Relaxed structures: I4/m Nb5Te4(100) on I41/amd WB(001)

3 cells of Nb5Te4(100) on 12 of WB(001), with [001] along [3-20]; the film is strained by +4.1% and −1.6% in the plane and −1.2% along its normal. The learned potential PET-MAD placed the film on the substrate, for up to three pairs of terminations. DFT then relaxed up to 6 Å on each side of the interface, with the rest of the substrate held and the rest of the film rigid, and the same atoms of each slab alone.

The interface (72 B, 45 Nb, 36 Te and 72 W atoms), relaxed in r2SCAN+rVV10:
225
Lattice="6.2467 9.3701 0 -6.2467 9.3701 0 0 0 43.2" pbc="T T F"
B -1.562 3.122 7.004
B 1.561 3.122 7.004
B -1.562 6.245 7.004
B 1.561 6.245 7.004
B -4.686 9.369 7.004
B -1.562 9.369 7.004
B 1.561 9.369 7.004
B 4.684 9.369 7.004
B -1.562 12.492 7.004
B 1.561 12.492 7.004
B -1.562 15.615 7.004
B 1.561 15.615 7.004
W -0.001 1.559 7.49
W -0.001 4.683 7.49
W 3.123 4.682 7.49
W -3.124 7.806 7.49
W -0.001 7.806 7.49
W 3.123 7.806 7.49
W -3.124 10.929 7.49
W -0.001 10.929 7.49
W 3.123 10.929 7.49
W -0.001 14.053 7.49
W 3.123 14.053 7.49
W -0.001 17.176 7.49
W -1.563 3.121 9.309
W 1.561 3.121 9.309
W -1.563 6.244 9.309
W 1.561 6.244 9.309
W -4.686 9.367 9.309
W -1.563 9.367 9.309
W 1.561 9.367 9.309
W 4.684 9.367 9.309
W -1.563 12.491 9.309
W 1.561 12.491 9.309
W -1.563 15.614 9.309
W 1.561 15.614 9.309
B -0.002 1.56 9.942
B -0.002 4.683 9.942
B 3.121 4.683 9.942
B -3.126 7.807 9.942
B -0.002 7.807 9.942
B 3.121 7.807 9.942
B -3.126 10.93 9.942
B -0.002 10.93 9.942
B 3.121 10.93 9.942
B -0.002 14.053 9.942
B 3.121 14.053 9.942
B -0.002 17.177 9.942
B -1.563 4.684 11.028
B 1.561 4.684 11.028
B -4.686 7.807 11.028
B -1.563 7.807 11.028
B 1.561 7.807 11.028
B 4.684 7.807 11.028
B -4.686 10.931 11.028
B -1.563 10.931 11.028
B 1.561 10.931 11.028
B 4.684 10.931 11.028
B -1.563 14.054 11.028
B 1.561 14.054 11.028
W -0.002 3.122 11.725
W -3.125 6.246 11.725
W -0.002 6.246 11.725
W 3.121 6.246 11.725
W -3.125 9.369 11.725
W -0.002 9.369 11.725
W 3.121 9.369 11.725
W 6.245 9.369 11.725
W -3.125 12.492 11.725
W -0.002 12.492 11.725
W 3.121 12.492 11.725
W -0.002 15.616 11.725
W -1.558 4.679 13.505
W 1.554 4.665 13.511
W -4.681 7.828 13.493
W -1.564 7.812 13.508
W 1.557 7.818 13.496
W 4.678 7.836 13.491
W -4.684 10.938 13.524
W -1.569 10.939 13.52
W 1.561 10.934 13.505
W 4.688 10.936 13.503
W -1.575 14.023 13.496
W 1.567 14.03 13.487
B 0 15.612 14.14
B 0 0.011 14.215
B 0.006 3.117 14.227
B -3.115 6.246 14.167
B -0.007 6.245 14.183
B 3.109 6.246 14.162
B -3.129 9.376 14.226
B -0.008 9.374 14.204
B 3.12 9.378 14.207
B -0.007 12.483 14.219
B 3.125 12.489 14.207
B -3.13 12.485 14.253
B -0.001 14.044 15.224
B -0.002 17.181 15.218
B -0.004 1.565 15.278
B -0.004 4.67 15.284
B 3.112 4.672 15.26
B -3.129 7.819 15.261
B -0.007 7.816 15.264
B 3.124 7.815 15.251
B -3.13 10.932 15.284
B -0.001 10.931 15.266
B 3.12 10.936 15.266
B 3.13 14.042 15.271
W -1.563 15.599 15.836
W 1.567 15.61 15.846
W -1.561 3.108 15.933
W -1.563 6.252 15.927
W 1.547 6.252 15.894
W 1.557 9.374 15.924
W 4.682 9.384 15.947
W 1.557 12.497 15.942
W 1.555 3.108 16.005
W -4.702 9.387 15.976
W -1.568 9.385 15.95
W -1.559 12.485 16.003
W 0.005 7.77 17.739
W 3.112 7.792 17.715
W 0.009 14.078 17.731
W -0.015 17.157 17.668
W -3.117 4.688 17.757
W -0.033 4.689 17.778
W 3.103 4.688 17.752
W -3.134 7.78 17.781
W 0.023 10.922 17.816
W 3.12 10.923 17.802
W -0.029 1.572 17.882
W -3.118 10.942 17.852
B -1.623 15.602 18.047
B 1.561 15.617 18.078
B -1.579 3.128 18.231
B -1.564 6.229 18.214
B 1.56 6.243 18.19
B 1.574 9.311 18.213
B -1.544 9.356 18.216
B 1.553 12.527 18.236
B 4.687 9.346 18.306
B -4.703 9.371 18.347
B 1.577 3.124 18.446
B -1.532 12.491 18.53
Te -0.643 15.326 20.107
Nb 0.093 18.039 20.148
Nb -1.498 10.65 20.185
Te 1.703 10.303 20.317
Nb -4.699 10.912 20.338
Nb 0.273 12.702 20.274
Nb -2.962 13.155 20.306
Te -3.259 8.335 20.509
Te 0.8 3.944 21.814
Te 2.953 6.911 21.927
Nb 1.376 15.682 21.865
Te 5.042 10.282 21.973
Nb -2.992 11.67 22.712
Nb -1.125 14.459 22.691
Nb -4.945 8.857 22.811
Te -0.706 9.977 23.139
Te 1.413 13.012 23.062
Te -2.672 6.924 23.42
Nb 4.962 7.921 23.624
Nb 2.613 4.816 23.814
Nb 0.715 1.967 23.878
Nb 1.033 15.488 24.508
Nb -0.941 12.429 24.563
Nb -2.961 9.517 24.659
Te -1.458 3.458 24.819
Te 0.634 6.564 24.819
Te 2.769 9.634 24.777
Te -1.512 15.133 25.533
Te -5.624 8.88 25.574
Te -3.514 12.046 25.695
Nb -1.902 6.042 25.884
Nb 0.18 9.165 25.884
Nb 2.263 12.288 25.884
Nb 0.626 4.291 26.58
Nb 2.708 7.415 26.58
Nb 4.79 10.538 26.58
Te -2.293 8.598 27.156
Te -0.21 11.721 27.156
Te 1.872 14.844 27.156
Nb -1.972 3.798 27.79
Nb 0.11 6.921 27.79
Nb 2.193 10.045 27.79
Te 0.429 2.106 28.419
Te 2.512 5.23 28.419
Te 4.594 8.353 28.419
Nb -2.49 6.418 29
Nb -0.408 9.541 29
Nb 1.675 12.665 29
Nb 0.04 4.666 29.688
Nb 2.122 7.789 29.688
Nb 4.205 10.913 29.688
Te -4.569 8.138 29.937
Te -2.487 11.261 29.937
Te -0.405 14.385 29.937
Te -2.499 4.15 30.758
Te -0.417 7.274 30.758
Te 1.665 10.397 30.758
Nb -5.061 10.765 31.002
Nb -2.979 13.889 31.002
Nb -0.897 17.012 31.002
Nb -2.468 8.962 31.677
Nb -0.385 12.085 31.677
Nb 1.697 15.208 31.677
Te 0.811 3.916 32.38
Te 2.893 7.04 32.38
Te 4.975 10.163 32.38
Nb -5.081 8.496 32.761
Nb -2.999 11.62 32.761
Nb -0.917 14.743 32.761
Te -2.772 6.911 33.67
Te -0.69 10.035 33.67
Te 1.392 13.158 33.67
Nb 0.84 1.616 34.142
Nb 2.922 4.739 34.142
Nb 5.004 7.863 34.142
Nb -3.353 9.578 34.691
Nb -1.271 12.701 34.691
Nb 0.811 15.825 34.691
Te -5.76 8.947 36.215
Te -3.678 12.071 36.215
Te -1.596 15.194 36.215

The strained slab of I4/m Nb5Te4(100) alone (45 Nb and 36 Te atoms), relaxed in r2SCAN+rVV10:
81
Lattice="6.2467 9.3701 0 -6.2467 9.3701 0 0 0 30.24" pbc="T T F"
Te -4.434 8.038 6.605
Te -2.447 11.185 7.112
Te -0.357 14.371 7.117
Nb -4.983 10.319 8.261
Nb -0.498 17.067 8.256
Nb -2.825 13.723 8.477
Nb -2.87 8.888 8.848
Nb 1.602 15.626 8.835
Nb -0.71 12.31 9.107
Te 0.784 3.724 9.27
Te 3.043 7.076 9.28
Te 4.915 10.178 9.388
Nb -3.172 11.409 10.095
Nb -0.816 14.946 10.096
Nb -5.169 8.524 10.285
Te -0.665 9.864 10.578
Te 1.535 13.164 10.581
Te -2.648 6.795 10.705
Nb 2.801 4.8 11.075
Nb 0.524 1.716 11.376
Nb 4.779 8.124 11.39
Nb -0.971 12.484 11.857
Nb -3.093 9.307 12.034
Nb 1.128 15.645 12.038
Te 0.685 6.497 12.215
Te -1.476 3.424 12.256
Te 2.667 9.689 12.252
Te -3.547 11.985 12.978
Te -1.478 15.107 12.975
Te -5.635 8.856 13.189
Nb -1.933 6.032 13.301
Nb 0.149 9.155 13.301
Nb 2.232 12.279 13.301
Nb 0.595 4.282 13.997
Nb 2.677 7.405 13.997
Nb 4.76 10.528 13.997
Te -2.324 8.588 14.573
Te -0.241 11.711 14.573
Te 1.841 14.835 14.573
Nb -2.003 3.788 15.207
Nb 0.08 6.912 15.207
Nb 2.162 10.035 15.207
Te 0.399 2.097 15.836
Te 2.481 5.22 15.836
Te 4.563 8.343 15.836
Nb -2.521 6.408 16.417
Nb -0.438 9.531 16.417
Nb 1.644 12.655 16.417
Nb 0.009 4.656 17.105
Nb 2.092 7.78 17.105
Nb 4.174 10.903 17.105
Te -4.6 8.128 17.354
Te -2.518 11.252 17.354
Te -0.435 14.375 17.354
Te -2.53 4.14 18.175
Te -0.448 7.264 18.175
Te 1.634 10.387 18.175
Nb -5.092 10.755 18.419
Nb -3.01 13.879 18.419
Nb -0.928 17.002 18.419
Nb -2.498 8.952 19.094
Nb -0.416 12.075 19.094
Nb 1.666 15.199 19.094
Te 0.78 3.907 19.797
Te 2.862 7.03 19.797
Te 4.944 10.153 19.797
Nb -5.112 8.487 20.178
Nb -3.03 11.61 20.178
Nb -0.947 14.733 20.178
Te -2.803 6.902 21.087
Te -0.721 10.025 21.087
Te 1.362 13.149 21.087
Nb 0.809 1.606 21.559
Nb 2.891 4.729 21.559
Nb 4.973 7.853 21.559
Nb -3.384 9.568 22.108
Nb -1.302 12.691 22.108
Nb 0.78 15.815 22.108
Te -5.791 8.938 23.632
Te -3.709 12.061 23.632
Te -1.626 15.184 23.632
